Relaxed point defects in HfTi3Si4O16 (P-4m2)

Each is one defect in a periodic cell, named by the atoms that it adds and removes. Nearby atoms may have rearranged, and its site needn't be the most stable one. Unless it was free, the lattice is the bulk crystal's, which may come from another functional.

O in place of one Si atom (Hf4O65Si15Ti12, charge -3, atomic moments summing to 0.9 μB), loosely relaxed in r2SCAN:
96
Lattice="6.3646 6.3646 -5.9095 6.3646 -6.3646 -5.9095 -6.3646 6.3646 -5.9095" pbc="T T T"
O 6.371 5.119 -15.84
Si 6.366 6.351 -14.796
O 5.167 3.186 -14.393
O 7.609 3.182 -14.37
Ti 3.19 3.183 -14.133
O 5.163 6.353 -13.721
Ti 3.198 6.288 -13.365
Si 6.377 3.184 -13.318
O 3.237 1.858 -12.899
O 9.568 1.964 -12.903
O 3.195 4.498 -12.876
O 3.2 8.324 -12.921
O 6.355 2.006 -12.226
O 6.354 4.368 -12.235
Si 9.539 3.188 -11.833
Hf 0.017 6.344 -11.821
O 10.723 -0.064 -11.448
O 1.996 -0.02 -11.405
O 4.392 -0.03 -11.4
O 8.381 -0.01 -11.444
O 1.99 6.369 -11.361
O 4.386 6.394 -11.411
O 1.738 2.524 -11.021
O 8.357 3.184 -10.746
O 2.027 9.56 -10.729
O 2.011 3.744 -10.63
O 4.449 3.181 -10.533
Ti -0.038 3.197 -10.365
Ti -0.032 9.549 -10.377
Si 3.195 0.026 -10.345
Si 9.554 -0.019 -10.333
Ti 6.216 3.184 -10.331
Si 3.21 6.392 -10.329
O 6.408 -1.237 -9.96
O -0.068 1.187 -9.963
O 6.375 1.207 -9.921
O -0.077 5.185 -9.937
O 6.383 5.161 -9.937
O 0 7.616 -9.936
O 3.187 -1.185 -9.256
O 9.551 -1.205 -9.252
O 9.574 1.231 -9.304
O 3.221 7.616 -9.264
O 3.216 1.225 -9.25
O 3.258 5.223 -9.199
Si 6.381 -0.025 -8.883
Ti 3.366 3.226 -8.883
Si 0.004 6.394 -8.878
O 7.568 -3.204 -8.459
O 5.115 -3.113 -8.512
O 1.266 3.145 -8.528
O -1.178 3.172 -8.531
O 7.646 3.179 -8.484
O 5.226 3.192 -8.358
O 1.235 0.009 -7.836
O 5.16 -0.03 -7.816
O 7.587 -0.026 -7.805
O 5.154 6.332 -7.819
O -1.196 6.387 -7.803
O 1.246 6.383 -7.838
Si 0.044 3.177 -7.467
Ti -3.168 6.43 -7.469
Si 6.313 -3.196 -7.441
Ti 3.193 0.021 -7.411
Si 6.493 3.173 -7.374
Ti 3.206 6.362 -7.393
O 3.183 -1.961 -7.008
O 3.226 1.956 -7.009
O -3.153 4.392 -7.03
O 3.204 4.389 -7.021
O 6.165 -4.414 -6.416
O -0.006 2.002 -6.365
O 0.012 4.37 -6.387
O 6.377 -2.046 -6.305
O 6.489 1.976 -6.316
O 6.496 4.361 -6.306
Hf 0.003 -0.002 -5.929
Si -3.147 3.184 -5.949
Si 3.213 3.177 -5.922
Hf 0.005 6.37 -5.928
O 2.014 0.017 -5.536
O 4.365 0.018 -5.544
O 1.909 3.178 -4.98
O 4.531 3.187 -5.003
O -1.929 3.201 -4.871
O 4.399 -3.151 -4.849
Ti 0.078 3.186 -4.512
Si 3.193 0.016 -4.431
O 0.003 1.244 -4.034
O 3.199 -1.221 -3.385
O 3.194 1.207 -3.36
Ti 3.181 -3.179 -2.996
Si 0.009 0.016 -2.974
Ti -3.181 3.21 -2.999
O 1.222 0.018 -1.909
Hf 0.009 -0.005 -0.017

O in place of one Si atom (Hf4O65Si15Ti12, charge -5, atomic moments summing to 0.9 μB), loosely relaxed in r2SCAN:
96
Lattice="6.3646 6.3646 -5.9095 6.3646 -6.3646 -5.9095 -6.3646 6.3646 -5.9095" pbc="T T T"
O 6.386 5.142 -15.821
Ti 3.193 9.496 -14.749
O 5.183 3.133 -14.397
O 7.619 3.181 -14.364
Ti 3.119 3.094 -14.079
O 5.207 6.445 -13.72
Si 6.384 3.172 -13.312
Ti 3.237 6.184 -13.295
O 9.575 1.981 -12.889
O 3.215 8.345 -12.896
O 3.177 1.818 -12.82
O 3.663 4.533 -12.833
O 6.414 4.373 -12.252
O 6.399 1.974 -12.242
Hf 0.029 0.023 -11.816
Hf 6.384 0.001 -11.796
Si 9.534 3.185 -11.789
Hf 0.01 6.341 -11.8
Hf 6.352 6.342 -11.831
O 2.014 -0.066 -11.406
O 4.406 -0.063 -11.37
O 8.389 0.041 -11.39
O 10.763 0.042 -11.366
O 2.002 6.291 -11.388
O 4.378 6.451 -11.398
O 4.52 3.145 -10.757
O 1.849 3.264 -10.79
O 8.306 3.177 -10.735
O 1.974 9.552 -10.741
Ti -0.053 9.546 -10.361
Si 3.197 -0.03 -10.323
Si 9.566 0.002 -10.284
Ti 0.019 3.203 -10.324
Ti 6.293 3.165 -10.274
Si 3.198 6.384 -10.321
O 6.448 -1.268 -9.876
O 0.061 1.217 -9.932
O 6.368 1.18 -9.922
O 6.348 5.119 -9.909
O 0.003 5.162 -9.887
O 0.039 7.585 -9.921
Ti 3.148 3.185 -9.562
O 3.174 1.21 -9.287
O 9.545 1.243 -9.259
O 3.235 5.165 -9.255
O 3.182 7.602 -9.256
O 3.191 -1.229 -9.236
O 9.552 -1.198 -9.226
Si 0.053 0.009 -8.863
Si 6.345 6.353 -8.869
Ti 3.238 -3.175 -8.829
Si 6.38 -0.021 -8.841
Si 0.032 6.383 -8.841
O -1.199 3.177 -8.476
O 1.243 3.189 -8.475
O 5.183 3.157 -8.468
O 5.176 -3.116 -8.433
O 7.613 3.17 -8.448
O 1.27 0.007 -7.792
O 5.133 -0.009 -7.8
O 7.563 0.102 -7.756
O -1.184 6.372 -7.781
O 1.261 6.364 -7.79
O 5.147 6.386 -7.779
O 7.952 -2.333 -7.506
Si 6.46 -3.137 -7.372
Si 0.034 3.189 -7.427
Si 6.38 3.174 -7.4
Ti -3.161 6.383 -7.425
Ti 3.201 0.067 -7.319
Ti 3.201 6.305 -7.321
O -3.154 4.4 -6.977
O 3.178 -1.948 -6.943
O 3.195 1.875 -6.859
O 3.216 4.51 -6.848
O 6.399 -4.352 -6.297
O -0.001 2.005 -6.33
O 6.397 2 -6.295
O -0.025 4.381 -6.347
O 6.413 4.384 -6.337
O 6.045 -2.021 -6.198
Si -3.17 3.179 -5.905
Si 3.202 3.188 -5.91
O 4.366 0.01 -5.468
O 1.983 -0.009 -5.433
O 1.888 3.198 -4.981
O 4.512 3.19 -4.965
O 4.344 -3.232 -4.762
O -1.959 3.191 -4.809
Ti 0.06 3.115 -4.484
Si 3.192 0.005 -4.371
O -0.122 1.147 -4.088
O 3.203 -1.233 -3.331
O 3.252 1.2 -3.3
O 1.072 2.593 -2.79
O 1.218 -0.017 -1.92

Hf in place of one O atom (Hf5O63Si16Ti12, charge +2), loosely relaxed in r2SCAN:
96
Lattice="6.3646 6.3646 -5.9095 6.3646 -6.3646 -5.9095 -6.3646 6.3646 -5.9095" pbc="T T T"
O 6.202 5.035 -15.929
Ti 9.5 3.182 -14.754
Si 6.182 6.119 -14.785
Ti 3.159 3.17 -14.745
O 7.523 3.202 -14.404
O 5.062 3.187 -14.328
O 5.071 6.167 -13.654
Si 6.32 3.182 -13.313
Ti 3.132 6.358 -13.249
O 9.486 1.946 -12.889
O 3.228 8.347 -12.913
O 3.113 1.943 -12.81
O 3.018 4.383 -12.788
O 6.329 2.012 -12.209
O 6.396 4.363 -12.205
Hf 6.368 0.008 -11.814
Si 9.478 3.145 -11.816
Hf 0.016 6.377 -11.799
Hf 6.357 6.365 -11.849
Si 3.104 3.152 -11.723
O 4.35 -0.078 -11.491
O 8.364 -0.03 -11.395
O 10.716 0.024 -11.417
O 2.019 6.44 -11.421
O 4.38 6.45 -11.401
O 1.94 -0.015 -11.271
O 8.279 3.166 -10.743
O 4.4 3.294 -10.739
O 1.995 9.559 -10.735
O 1.973 3.046 -10.452
Ti 6.391 3.204 -10.369
Ti -0.179 3.296 -10.379
Ti -0.004 9.495 -10.411
Si 3.245 -0.125 -10.348
Si 9.543 -0.029 -10.301
Si 3.192 6.5 -10.331
O 6.349 -1.192 -9.875
O 6.348 1.235 -9.942
O 0.031 5.186 -9.934
O 6.389 5.18 -9.934
O 0.002 7.609 -9.917
O -0.086 1.152 -9.77
O 3.298 -1.304 -9.257
O 3.372 1.122 -9.294
O 9.53 -1.259 -9.237
O 9.573 1.182 -9.224
O 3.165 5.314 -9.234
O 3.158 7.674 -9.242
Ti 9.529 3.166 -8.867
Ti 3.522 3.511 -8.898
Si 0.005 6.394 -8.851
Si 6.374 0.052 -8.843
Hf 1.558 1.762 -8.656
O 7.552 -3.196 -8.464
O 5.32 3.153 -8.505
O 7.664 3.152 -8.478
O -1.31 3.379 -8.507
O 5.15 -3.201 -8.45
O 1.218 -0.205 -7.984
O 7.599 0.044 -7.79
O 1.211 6.348 -7.769
O -1.234 6.365 -7.818
O 5.147 6.441 -7.829
O 5.184 0.006 -7.74
Si -0.034 3.389 -7.521
Si 6.355 -3.191 -7.365
Si 6.485 3.178 -7.398
Ti -3.183 6.348 -7.406
Ti 3.297 -0.114 -7.293
Ti 3.186 6.397 -7.341
O 3.094 1.973 -7.062
O 3.176 -2.018 -6.984
O -3.221 4.417 -6.977
O 3.247 4.424 -6.996
O 0.244 1.879 -6.913
O 6.41 4.374 -6.356
O 6.386 -1.987 -6.295
O 6.415 2.018 -6.289
O 6.354 -4.33 -6.218
O -0.05 4.306 -6.21
Si -3.147 3.19 -5.908
Si 3.148 3.181 -5.928
Hf 6.352 6.356 -5.948
O 2.022 0.009 -5.575
O 4.362 -0.013 -5.477
O -1.904 3.135 -4.858
O 4.381 3.106 -4.874
O 4.298 -3.202 -4.813
O 1.929 3.184 -4.849
Si 3.151 0.015 -4.405
Ti -0.012 3.274 -4.307
O 0.03 1.264 -4.117
O 3.115 -1.195 -3.336
O 3.154 1.228 -3.326
Si 0.013 0.066 -2.989
O 1.211 0.069 -1.88

Hf in place of one O atom (Hf5O63Si16Ti12, charge +4), loosely relaxed in r2SCAN:
96
Lattice="6.3646 6.3646 -5.9095 6.3646 -6.3646 -5.9095 -6.3646 6.3646 -5.9095" pbc="T T T"
O 6.074 5.023 -15.938
Si 6.078 6.085 -14.776
Ti 3.14 3.19 -14.729
O 5.057 3.165 -14.354
O 7.522 3.204 -14.408
O 5.026 6.089 -13.601
Si 6.309 3.161 -13.323
Ti 3.137 6.359 -13.226
O 9.488 1.969 -12.917
O 3.228 8.37 -12.923
O 3.111 1.913 -12.807
O 3.024 4.357 -12.776
O 6.307 1.99 -12.214
O 6.39 4.33 -12.19
Hf 12.699 0.014 -11.803
Si 9.478 3.136 -11.822
Hf 6.375 6.346 -11.846
Hf 0.06 6.395 -11.806
Si 3.104 3.121 -11.717
O 4.257 -0.09 -11.531
O 10.684 0.057 -11.45
O 8.338 -0.013 -11.4
O 2.053 6.425 -11.422
O 4.413 6.471 -11.379
O 1.782 0.207 -10.796
O 8.284 3.142 -10.757
O 4.376 3.265 -10.677
O 2.035 9.579 -10.7
O 1.972 3.008 -10.429
Ti 6.415 3.198 -10.405
Ti -0.223 3.357 -10.37
Ti -0.025 9.503 -10.417
Si 3.267 -0.109 -10.293
Si 9.522 -0.023 -10.31
Si 3.224 6.472 -10.329
O 6.331 -1.19 -9.904
O 6.314 1.249 -9.934
O 0.072 5.196 -9.942
O 6.44 5.173 -9.923
O 0.02 7.61 -9.938
O -0.268 1.164 -9.705
O 9.536 -1.27 -9.261
O 3.207 5.248 -9.258
O 3.382 -1.294 -9.204
O 3.472 1.104 -9.175
O 9.571 1.181 -9.222
O 3.164 7.626 -9.22
Si 6.4 0.047 -8.862
Ti 9.519 3.149 -8.873
Si 0.047 6.41 -8.86
Ti 3.128 9.518 -8.878
Hf 1.533 1.625 -8.829
Ti 3.596 3.507 -8.818
O 7.651 3.147 -8.516
O -1.327 3.432 -8.526
O 5.147 -3.225 -8.444
O 7.545 -3.186 -8.444
O 5.314 3.251 -8.436
O 1.165 -0.238 -8.037
O 7.616 0.025 -7.799
O -1.203 6.359 -7.841
O 1.24 6.351 -7.776
O 5.17 6.432 -7.823
O 5.226 0 -7.727
Si -0.065 3.299 -7.541
Ti -3.126 6.357 -7.527
Si 6.547 3.217 -7.371
Si 6.345 -3.197 -7.348
Ti 3.385 -0.201 -7.319
Ti 3.199 6.439 -7.345
O 2.9 2.158 -7.224
O 3.169 -2.013 -6.983
O 0.206 1.807 -6.974
O -3.258 4.446 -6.985
O 3.27 4.465 -7.008
O 6.35 -1.984 -6.278
O 6.453 2.031 -6.305
O 0.003 4.271 -6.27
O 6.52 4.401 -6.319
O 6.358 -4.315 -6.177
Si -3.134 3.216 -5.916
Si 3.105 3.227 -5.938
Hf -0.025 6.34 -5.915
O 2.062 0.053 -5.657
O 4.378 0.002 -5.53
O 4.387 3.055 -4.967
O -1.883 3.134 -4.87
O 4.294 -3.19 -4.821
O 1.927 3.198 -4.827
Si 3.158 0.036 -4.454
Ti -0.01 3.251 -4.285
O 0.084 1.253 -4.102
O 3.115 -1.18 -3.385
O 3.168 1.229 -3.349
Si 0.059 0.059 -2.961
O 1.245 0.076 -1.817

Hf in place of one O atom (Hf5O63Si16Ti12, charge +6), loosely relaxed in r2SCAN:
96
Lattice="6.3646 6.3646 -5.9095 6.3646 -6.3646 -5.9095 -6.3646 6.3646 -5.9095" pbc="T T T"
O 6.301 5.087 -15.898
Si 6.374 6.267 -14.778
Ti 9.601 3.106 -14.652
O 7.422 3.245 -14.349
O 4.762 3.064 -13.94
O 5.126 6.321 -13.743
Si 6.267 3.072 -13.287
Ti 3.142 6.363 -13.317
O 9.452 2.028 -12.91
O 2.989 4.456 -12.934
O 3.213 8.348 -12.907
O 3.154 1.923 -12.489
Si 4.016 3.394 -12.295
O 6.23 1.932 -12.152
O 0.33 2.112 -12.05
O 5.672 4.167 -12.098
Si 9.379 3.241 -11.85
Hf 6.328 6.354 -11.842
O 4.39 -0.282 -11.469
O 8.395 0.066 -11.455
O 10.735 0.185 -11.412
O 4.316 6.404 -11.441
O 2.016 -0.036 -11.315
O 1.943 6.344 -11.345
O 8.022 3.375 -11.048
Hf 2.033 1.975 -10.752
O 2.067 9.538 -10.712
O 3.691 3.31 -10.617
Ti 0.156 9.541 -10.485
Ti -0.485 3.414 -10.358
Si 3.311 -0.319 -10.308
Si 9.543 0.086 -10.326
Ti 6.411 3.115 -10.309
Si 3.167 6.406 -10.316
O 6.381 -1.283 -9.956
O 0.147 1.186 -9.919
O 6.336 1.19 -9.92
O 6.32 5.142 -9.931
O -0.095 5.201 -9.927
O -0.022 7.672 -9.929
O 3.171 1.044 -9.372
O 9.549 -1.18 -9.314
O 3.244 -1.419 -9.198
O 9.497 1.259 -9.204
O 3.188 7.632 -9.244
O 3.224 5.283 -9.109
Si 6.343 -0.055 -8.873
O 1.383 3.146 -8.871
Si -0.01 6.455 -8.867
Ti -3.148 3.17 -8.654
O 7.651 3.164 -8.582
Ti 3.416 3.47 -8.581
O 7.558 -3.169 -8.5
O -1.103 3.208 -8.517
O 5.257 3.166 -8.528
O 5.128 -3.329 -8.371
O 1.222 -0.197 -7.781
O 5.106 -0.006 -7.809
O 7.556 -0.039 -7.789
O -1.23 6.393 -7.805
O 1.231 6.423 -7.831
O 5.171 6.466 -7.779
Si 0.24 3.124 -7.569
Si 6.49 3.164 -7.459
Si 6.388 -3.169 -7.387
Ti -3.145 6.33 -7.435
Ti 3.169 6.471 -7.367
Ti 3.181 -0.03 -7.287
O 3.214 2.061 -7.056
O 3.271 -1.928 -6.955
O -3.192 4.35 -7.007
O 3.34 4.45 -6.906
O 0.183 1.941 -6.479
O 0.292 4.305 -6.475
O 6.465 4.338 -6.366
O 6.466 2.022 -6.342
O 6.17 -2.018 -6.249
Hf 6.296 6.287 -5.953
Hf 6.34 0.04 -5.934
Si -3.082 3.159 -5.878
Si 3.307 3.171 -5.863
Hf 0.033 6.264 -5.935
O 1.997 -0.031 -5.508
O 4.324 0.11 -5.492
O -1.793 3.161 -4.928
O 2.053 3.165 -4.832
O 4.486 3.163 -4.756
O 4.114 -3.233 -4.74
Ti 0.057 3.143 -4.536
Si 3.152 0.033 -4.368
O 0.036 1.229 -4.087
O 3.202 -1.216 -3.308
O 3.13 1.223 -3.244
Ti 3.043 3.278 -3.098
Si 0.019 0.027 -2.976
O 1.227 0.023 -1.864

Hf in place of one O atom (Hf5O63Si16Ti12, charge +3, atomic moments summing to 0.9 μB), loosely relaxed in r2SCAN:
96
Lattice="6.3646 6.3646 -5.9095 6.3646 -6.3646 -5.9095 -6.3646 6.3646 -5.9095" pbc="T T T"
O 6.104 5.038 -15.926
Ti 9.489 3.17 -14.76
Si 6.122 6.116 -14.775
O 7.519 3.215 -14.403
O 5.058 3.171 -14.344
O 5.047 6.119 -13.614
Si 6.309 3.171 -13.314
Ti 3.143 6.363 -13.233
O 9.485 1.959 -12.908
O 3.227 8.369 -12.92
O 3.108 1.919 -12.829
O 3.026 4.367 -12.8
O 6.312 1.993 -12.218
O 6.391 4.344 -12.191
Hf 12.703 0.007 -11.808
Si 9.464 3.14 -11.821
Hf 0.057 6.392 -11.803
Si 3.109 3.13 -11.744
O 4.262 -0.084 -11.531
O 10.688 0.027 -11.451
O 8.339 -0.015 -11.396
O 2.052 6.432 -11.429
O 4.408 6.471 -11.384
O 1.791 0.197 -10.84
O 8.275 3.145 -10.746
O 4.392 3.269 -10.732
O 2.028 9.592 -10.706
O 1.97 3.024 -10.476
Ti 6.39 3.205 -10.368
Ti -0.219 3.339 -10.381
Ti -0.02 9.51 -10.415
Si 3.261 -0.104 -10.297
Si 9.526 -0.03 -10.313
Si 3.218 6.493 -10.326
O 6.332 -1.194 -9.896
O 6.323 1.235 -9.94
O 0.063 5.195 -9.941
O 6.431 5.181 -9.921
O 0.025 7.614 -9.932
O -0.237 1.187 -9.711
O 9.535 -1.269 -9.259
O 3.374 -1.29 -9.211
O 3.479 1.115 -9.199
O 9.579 1.176 -9.226
O 3.186 5.303 -9.235
O 3.16 7.666 -9.235
Si 6.396 0.044 -8.856
Ti 9.517 3.146 -8.873
Ti 3.531 3.496 -8.893
Si 0.044 6.408 -8.861
Ti 9.51 -3.178 -8.834
Hf 1.562 1.669 -8.805
O 7.659 3.147 -8.495
O 5.321 3.202 -8.476
O -1.326 3.422 -8.517
O 5.146 -3.216 -8.448
O 7.545 -3.19 -8.448
O 1.194 -0.215 -8.023
O 7.617 0.031 -7.8
O -1.207 6.362 -7.841
O 1.23 6.358 -7.771
O 5.164 6.432 -7.82
O 5.223 -0.005 -7.724
Si -0.054 3.325 -7.538
Ti -3.127 6.355 -7.521
Si 6.343 -3.195 -7.354
Si 6.504 3.203 -7.388
Ti 3.371 -0.15 -7.312
Ti 3.193 6.4 -7.349
O 2.991 1.983 -7.107
O 3.169 -2.006 -6.978
O 0.236 1.837 -6.961
O -3.257 4.449 -6.979
O 3.206 4.412 -7.008
O 6.359 -1.984 -6.286
O 6.445 2.03 -6.294
O -0.002 4.289 -6.261
O 6.483 4.391 -6.329
O 6.339 -4.322 -6.192
Hf 0.013 -0.012 -5.938
Si -3.138 3.217 -5.913
Si 3.119 3.168 -5.94
Hf -0.022 6.354 -5.91
O 2.047 0.002 -5.619
O 4.379 -0.004 -5.514
O -1.876 3.139 -4.884
O 4.387 3.074 -4.931
O 4.285 -3.189 -4.819
O 1.931 3.176 -4.826
Si 3.16 0.018 -4.443
Ti -0.008 3.254 -4.295
O 0.069 1.256 -4.098
O 3.124 -1.187 -3.365
O 3.168 1.217 -3.348
Si 0.048 0.06 -2.96
O 1.238 0.072 -1.822

Hf in place of one O atom (Hf5O63Si16Ti12, charge +5, atomic moments summing to 0.9 μB), loosely relaxed in r2SCAN:
96
Lattice="6.3646 6.3646 -5.9095 6.3646 -6.3646 -5.9095 -6.3646 6.3646 -5.9095" pbc="T T T"
O 6.296 5.084 -15.896
Si 6.372 6.272 -14.783
O 7.434 3.264 -14.335
O 4.77 3.06 -13.94
O 5.13 6.325 -13.738
Si 6.272 3.08 -13.284
Ti 3.141 6.383 -13.315
O 2.997 4.471 -12.953
O 9.482 2.026 -12.923
O 3.206 8.355 -12.899
O 3.123 1.947 -12.526
Si 4.004 3.4 -12.298
O 6.253 1.941 -12.147
O 5.666 4.166 -12.095
Si 9.441 3.221 -11.831
Hf 6.331 6.348 -11.838
O 4.376 -0.234 -11.45
O 8.387 0.078 -11.45
O 10.724 0.151 -11.427
O 1.96 6.375 -11.361
O 4.327 6.4 -11.427
O 1.992 -0.015 -11.324
O 8.051 3.371 -11.063
Hf 1.947 2.03 -10.806
O 2.066 9.554 -10.706
O 3.636 3.332 -10.637
Ti 0.15 9.543 -10.497
Si 3.281 -0.248 -10.302
Si 9.542 0.078 -10.329
Ti 6.454 3.111 -10.316
Ti -0.387 3.419 -10.253
Si 3.169 6.406 -10.311
O 6.38 -1.276 -9.95
O 0.131 1.187 -9.919
O 6.337 1.19 -9.918
O 6.335 5.126 -9.949
O -0.064 5.258 -9.923
O -0.019 7.709 -9.912
O 3.12 1.115 -9.379
O 9.55 -1.193 -9.329
O 3.229 -1.365 -9.195
O 9.505 1.237 -9.194
O 3.187 7.635 -9.242
O 3.2 5.272 -9.114
Si 6.344 -0.054 -8.87
Si -0.007 6.485 -8.858
O 1.346 3.156 -8.794
Ti 3.235 -3.234 -8.748
Ti -3.11 3.171 -8.684
O 7.656 3.151 -8.587
Ti 3.394 3.426 -8.601
O 7.557 -3.173 -8.524
O 5.248 3.165 -8.537
O 5.136 -3.294 -8.406
O -1.135 3.205 -8.425
O 1.215 -0.192 -7.778
O 5.104 -0.009 -7.812
O 7.562 -0.031 -7.797
O -1.228 6.409 -7.793
O 1.228 6.44 -7.814
O 5.166 6.418 -7.799
Si 0.217 3.127 -7.511
Si 6.488 3.141 -7.471
Si 6.389 -3.196 -7.393
Ti -3.155 6.333 -7.433
Ti 3.167 6.463 -7.374
Ti 3.18 -0.042 -7.293
O 3.288 -1.943 -6.958
O 3.224 2.042 -7.049
O -3.195 4.367 -7.003
O 3.316 4.431 -6.922
O 0.184 1.941 -6.426
O 0.279 4.31 -6.425
O 6.463 4.316 -6.376
O 6.655 -4.38 -6.275
O 6.284 -2.04 -6.265
O 6.46 2.002 -6.348
Hf 6.287 6.272 -5.968
Hf 6.35 0.004 -5.933
Si -3.089 3.175 -5.882
Si 3.302 3.165 -5.867
Hf 0.022 6.274 -5.921
O 2.005 -0.044 -5.511
O 4.334 0.096 -5.497
O -1.806 3.172 -4.921
O 2.051 3.155 -4.833
O 4.482 3.164 -4.764
O 4.132 -3.27 -4.718
Ti 0.049 3.143 -4.505
Si 3.164 0.021 -4.373
O 0.035 1.214 -4.073
O 3.219 -1.222 -3.314
O 3.136 1.215 -3.256
Ti 3.042 3.272 -3.096
Si 0.023 -0.001 -2.981
O 1.24 -0.031 -1.889

Ti in place of one O atom (Hf4O63Si16Ti13, charge +2), loosely relaxed in r2SCAN:
96
Lattice="6.3646 6.3646 -5.9095 6.3646 -6.3646 -5.9095 -6.3646 6.3646 -5.9095" pbc="T T T"
O 6.24 5.064 -15.924
Ti 9.496 3.176 -14.75
Si 6.238 6.164 -14.788
Ti 3.156 3.169 -14.725
O 7.523 3.201 -14.404
O 5.068 3.189 -14.337
O 5.101 6.196 -13.674
Si 6.319 3.183 -13.312
Ti 3.139 6.356 -13.251
O 9.489 1.957 -12.897
O 3.222 8.341 -12.915
O 3.104 1.946 -12.81
O 3.027 4.377 -12.791
O 6.33 2.014 -12.205
O 6.394 4.369 -12.211
Hf 6.367 0.01 -11.813
Si 9.486 3.154 -11.814
Hf 0.01 6.373 -11.796
Hf 6.354 6.362 -11.85
Si 3.097 3.15 -11.713
O 4.356 -0.057 -11.458
O 8.37 -0.024 -11.4
O 10.731 0.03 -11.406
O 2.015 6.418 -11.414
O 4.376 6.437 -11.409
O 1.964 -0.049 -11.344
O 8.288 3.171 -10.738
O 4.382 3.272 -10.716
O 2.006 9.557 -10.731
O 1.956 3.059 -10.448
Ti 6.38 3.204 -10.366
Ti -0.15 3.265 -10.369
Ti -0.005 9.502 -10.413
Si 3.217 -0.112 -10.344
Si 9.547 -0.025 -10.301
Si 3.192 6.463 -10.326
O 6.354 -1.193 -9.881
O 6.352 1.238 -9.937
O 0.03 5.169 -9.921
O 6.379 5.176 -9.938
O -0.005 7.605 -9.919
O 0.005 1.196 -9.762
O 3.284 -1.296 -9.257
O 3.265 1.132 -9.272
O 9.529 -1.253 -9.23
O 9.572 1.184 -9.221
O 3.176 5.274 -9.226
O 3.165 7.651 -9.242
Ti 9.529 3.175 -8.865
Ti 3.442 3.424 -8.868
Si -0.004 6.392 -8.85
Si 6.369 0.051 -8.843
Ti 1.542 1.793 -8.605
O 7.547 -3.195 -8.456
O 5.283 3.15 -8.5
O 7.645 3.163 -8.486
O -1.279 3.353 -8.521
O 5.143 -3.201 -8.447
O 1.259 -0.168 -7.971
O 5.168 0.014 -7.755
O 7.591 0.034 -7.784
O -1.235 6.364 -7.805
O 1.21 6.351 -7.775
O 5.142 6.439 -7.829
Si 0.002 3.369 -7.537
Si 6.347 -3.192 -7.361
Si 6.463 3.173 -7.404
Ti -3.193 6.35 -7.389
Ti 3.182 6.398 -7.354
Ti 3.265 -0.092 -7.314
O 3.091 1.995 -7.08
O 3.176 -2.007 -6.981
O -3.203 4.403 -6.991
O 3.22 4.423 -6.992
O 0.297 1.869 -6.94
O 6.395 4.365 -6.353
O 6.376 -1.996 -6.282
O 6.42 2.013 -6.293
O 6.362 -4.339 -6.222
O -0.018 4.299 -6.232
Hf 6.36 6.346 -5.961
Si -3.141 3.183 -5.91
Si 3.145 3.185 -5.92
O 2.016 0.027 -5.57
O 4.358 0.005 -5.487
O -1.889 3.135 -4.871
O 4.387 3.113 -4.879
O 4.318 -3.212 -4.816
O 1.93 3.176 -4.836
Si 3.155 0.02 -4.407
Ti -0.01 3.278 -4.301
O 0.02 1.267 -4.121
O 3.126 -1.197 -3.343
O 3.156 1.228 -3.318
Si 0.003 0.063 -2.998
O 1.206 0.062 -1.898

Ti in place of one O atom (Hf4O63Si16Ti13, charge +4), loosely relaxed in r2SCAN:
96
Lattice="6.3646 6.3646 -5.9095 6.3646 -6.3646 -5.9095 -6.3646 6.3646 -5.9095" pbc="T T T"
O 6.224 5.072 -15.941
Si 6.195 6.142 -14.788
Ti 3.149 3.171 -14.708
O 5.076 3.186 -14.361
O 7.535 3.205 -14.41
O 5.084 6.158 -13.662
Si 6.323 3.169 -13.327
Ti 3.136 6.351 -13.252
O 9.488 1.962 -12.909
O 3.228 8.35 -12.922
O 3.104 1.944 -12.796
O 3.016 4.366 -12.768
O 6.336 2.005 -12.211
O 6.4 4.347 -12.211
Si 9.497 3.133 -11.813
Hf 6.35 6.335 -11.832
Hf 0.031 6.389 -11.796
Si 3.081 3.138 -11.69
O 4.356 -0.048 -11.441
O 8.378 -0.035 -11.411
O 10.738 0.063 -11.398
O 2.019 6.413 -11.415
O 4.379 6.452 -11.419
O 1.96 -0.049 -11.328
O 8.307 3.17 -10.743
O 4.372 3.259 -10.683
O 2.008 9.557 -10.724
O 1.954 3.042 -10.38
Ti 6.424 3.19 -10.414
Ti -0.175 3.316 -10.387
Ti -0.026 9.503 -10.415
Si 3.213 -0.116 -10.336
Si 9.548 -0.021 -10.298
Si 3.202 6.467 -10.343
O 6.348 -1.191 -9.884
O 6.354 1.253 -9.937
O 0.045 5.17 -9.924
O 6.377 5.159 -9.935
O -0.01 7.603 -9.926
O 0.015 1.217 -9.709
O 3.218 5.25 -9.259
O 3.298 -1.284 -9.222
O 9.531 -1.253 -9.226
O 3.228 1.119 -9.223
O 9.568 1.191 -9.218
O 3.158 7.623 -9.231
Si 6.382 0.056 -8.854
Ti 9.521 3.182 -8.852
Ti 3.565 3.496 -8.859
Ti 3.129 9.517 -8.891
Si 0.001 6.397 -8.847
Ti 1.509 1.714 -8.576
O 5.286 3.17 -8.473
O 7.641 3.163 -8.504
O -1.269 3.369 -8.547
O 5.136 -3.216 -8.439
O 7.539 -3.192 -8.448
O 1.239 -0.153 -7.982
O 5.167 0.044 -7.762
O 7.587 0.027 -7.779
O 1.225 6.335 -7.784
O -1.227 6.358 -7.8
O 5.146 6.446 -7.83
Si -0.058 3.313 -7.499
Si 6.342 -3.198 -7.353
Si 6.502 3.184 -7.388
Ti -3.188 6.356 -7.39
Ti 3.33 -0.206 -7.313
Ti 3.186 6.438 -7.343
O 2.914 2.145 -7.194
O 3.182 -2.018 -6.979
O -3.199 4.405 -6.999
O 3.275 4.457 -7.019
O 0.238 1.822 -6.929
O 6.335 -1.992 -6.275
O 6.431 2.016 -6.299
O 6.412 4.372 -6.348
O 6.392 -4.322 -6.189
O -0.018 4.275 -6.232
Hf 6.364 6.351 -5.975
Si -3.143 3.188 -5.911
Si 3.114 3.243 -5.922
Hf 0.001 6.361 -5.906
O 2.035 0.037 -5.608
O 4.352 0.012 -5.524
O 4.38 3.093 -4.929
O 4.335 -3.219 -4.829
O -1.91 3.14 -4.843
O 1.923 3.203 -4.827
Si 3.153 0.031 -4.418
Ti -0.013 3.271 -4.272
O 0.033 1.257 -4.125
O 3.133 -1.197 -3.363
O 3.16 1.234 -3.324
Si 0.012 0.058 -2.998
O 1.214 0.06 -1.897
